Relaxed point defects in Bi4O4Se3 (Amm2)

Each is one defect in a periodic cell, named by the atoms that it adds and removes. Nearby atoms may have rearranged, and its site needn't be the most stable one. Unless it was free, the lattice is the bulk crystal's, which may come from another functional.

Lu in place of one Bi atom (Bi19LuO20Se15, charge -2), loosely relaxed in r2SCAN:
55
Lattice="-8.3791 -1.9613 6.6411 -8.3791 -1.9613 -6.6411 8.3791 -7.8453 0" pbc="T T T"
Bi -4.199 -5.901 -6.482
O -4.155 -3.927 -5.221
O -4.254 -7.862 -5.054
Bi -1.846 -7.844 -4.198
Bi -6.329 -3.855 -4.157
Se -8.144 -1.93 -2.889
Se -0.21 -5.955 -2.802
Se -8.434 -5.793 -2.718
Se -3.087 -5.953 -2.029
Se -2.785 -1.976 -1.992
Se -5.223 -1.902 -1.999
Se -5.531 -5.857 -1.937
Se -11.278 -5.806 -1.862
Se -5.935 -9.759 -1.593
Se -2.463 -9.932 -1.355
Se 2.522 -5.933 -1.445
Bi -8.226 -11.73 -0.056
Bi -8.195 -7.88 -0.056
Bi -8.6 -3.849 -0.066
Bi -4.15 -8.165 -0.036
Bi -0.088 -7.864 0.014
Bi 0.133 -3.978 -0.028
Bi 4.077 -7.726 0.168
Lu -12.529 -3.948 0.22
Bi -4.181 -3.89 0.21
O -10.364 -7.978 1.045
O 6.462 -7.853 0.998
O -8.282 -9.802 1.12
O -8.347 -5.845 1.064
O -14.577 -3.903 1.122
O -6.346 -3.884 1.123
O -1.961 -3.852 1.061
O 0.094 -1.989 1.07
O 0.03 -9.796 1.172
O 1.995 -7.9 1.245
O -6.317 -7.771 1.185
O -2.017 -7.775 1.181
O -0.013 -5.898 1.151
O -10.458 -3.994 1.154
O 2.049 -3.946 1.206
O -4.164 -9.898 1.463
O -4.212 -2.02 1.522
O -4.197 -5.616 1.585
Bi -1.836 -1.936 2.344
Bi -10.331 -5.993 2.435
Bi -6.403 -5.82 2.376
Bi -2.069 -5.839 2.424
Bi -6.364 -2.018 2.438
Bi -2.042 -9.875 2.49
Bi -6.357 -9.824 2.517
Bi 2.006 -5.838 2.521
Se -8.311 -3.946 3.921
Se -0.604 -7.859 4.244
Se -3.128 -7.88 4.527
Se -5.353 -3.841 4.841

Lu in place of one Bi atom (Bi19LuO20Se15), loosely relaxed in r2SCAN:
55
Lattice="-8.3791 -1.9613 6.6411 -8.3791 -1.9613 -6.6411 8.3791 -7.8453 0" pbc="T T T"
Bi -4.19 -5.88 -6.433
O -4.196 -3.891 -5.207
O -4.193 -7.865 -5.146
Bi -1.927 -7.871 -4.155
Bi -6.388 -3.897 -4.169
Se 0.016 -9.796 -2.752
Se -8.377 -5.865 -2.703
Se 0.005 -5.866 -2.747
Se -5.402 -5.866 -1.954
Se 2.964 -5.878 -1.954
Se -5.404 -1.96 -1.974
Se -2.964 -1.976 -1.962
Se -5.402 -9.862 -1.854
Se -11.351 -5.855 -1.857
Se -2.954 -5.901 -1.947
Se -2.958 -9.87 -1.845
Bi -8.379 -7.846 -0.009
Bi -0.007 -7.839 0.009
Bi -16.715 -3.923 -0.016
Bi -8.427 -3.923 -0.014
Bi 0.002 -3.932 0.009
Bi 4.194 -7.851 0.226
Bi -4.188 -7.849 0.206
Lu -12.567 -3.924 0.243
Bi -4.194 -3.922 0.228
O -8.366 -9.811 1.101
O -0.023 -9.799 1.102
O -10.394 -7.875 1.123
O 6.378 -7.858 1.113
O -6.366 -7.82 1.119
O -2.025 -7.824 1.141
O 2 -7.849 1.125
O -8.393 -5.874 1.098
O -0.001 -5.882 1.133
O -14.673 -3.924 1.077
O -10.463 -3.922 1.085
O -6.383 -3.913 1.109
O -2.005 -3.925 1.132
O 2.017 -3.949 1.133
O 0.021 -1.962 1.099
O -4.19 -9.842 1.427
O -4.186 -5.861 1.498
O -4.192 -1.963 1.497
Bi -6.398 -9.787 2.479
Bi -1.989 -9.845 2.471
Bi -10.361 -5.908 2.474
Bi -6.448 -5.864 2.486
Bi -1.959 -5.911 2.512
Bi 1.962 -5.864 2.506
Bi -6.449 -1.955 2.484
Bi -1.928 -1.974 2.49
Se 0 -7.836 3.943
Se -8.386 -3.919 3.893
Se -2.969 -7.861 4.694
Se -5.413 -3.859 4.773

Lu in place of one Bi atom (Bi19LuO20Se15, charge -1, atomic moments summing to 0.7 μB), loosely relaxed in r2SCAN:
55
Lattice="-8.3791 -1.9613 6.6411 -8.3791 -1.9613 -6.6411 8.3791 -7.8453 0" pbc="T T T"
Bi -4.196 -5.872 -6.424
O -4.158 -3.923 -5.208
O -4.227 -7.883 -5.114
Bi -1.885 -7.864 -4.15
Bi -6.367 -3.867 -4.141
Se -8.212 -1.962 -2.843
Se -0.077 -5.934 -2.72
Se -8.397 -5.82 -2.722
Se -5.462 -5.857 -1.953
Se -3.02 -5.919 -1.953
Se -5.306 -1.936 -2.029
Se 2.847 -5.865 -1.947
Se -2.871 -1.96 -1.935
Se -11.313 -5.807 -1.844
Se -5.58 -9.876 -1.696
Se -2.607 -9.892 -1.487
Bi -0.083 -7.854 0.018
Bi -8.33 -7.848 -0.006
Bi -16.657 -3.908 -0.028
Bi -8.533 -3.888 -0.021
Bi 0.012 -3.938 0.008
Bi -4.171 -8.049 0.075
Bi 4.195 -7.85 0.241
Lu -12.542 -3.915 0.238
Bi -4.209 -3.922 0.244
O -8.365 -9.813 1.103
O -0.025 -9.801 1.148
O -10.383 -7.92 1.138
O 1.98 -7.866 1.145
O 6.381 -7.852 1.094
O -6.389 -7.797 1.134
O -8.412 -5.865 1.077
O -0.02 -5.888 1.125
O 2.018 -3.985 1.146
O -14.642 -3.937 1.073
O -6.39 -3.873 1.11
O -1.993 -3.867 1.13
O 0.034 -1.964 1.098
O -2.042 -7.802 1.181
O -10.464 -3.972 1.154
O -4.192 -9.863 1.475
O -4.198 -1.947 1.51
O -4.209 -5.711 1.593
Bi -6.395 -5.844 2.429
Bi -6.376 -9.809 2.489
Bi -1.994 -9.822 2.54
Bi -10.339 -5.915 2.477
Bi -2.026 -5.911 2.511
Bi 1.959 -5.875 2.489
Bi -6.465 -1.964 2.475
Bi -1.875 -1.979 2.463
Se -0.146 -7.874 3.935
Se -8.334 -3.915 3.912
Se -3.082 -7.857 4.637
Se -5.375 -3.861 4.792
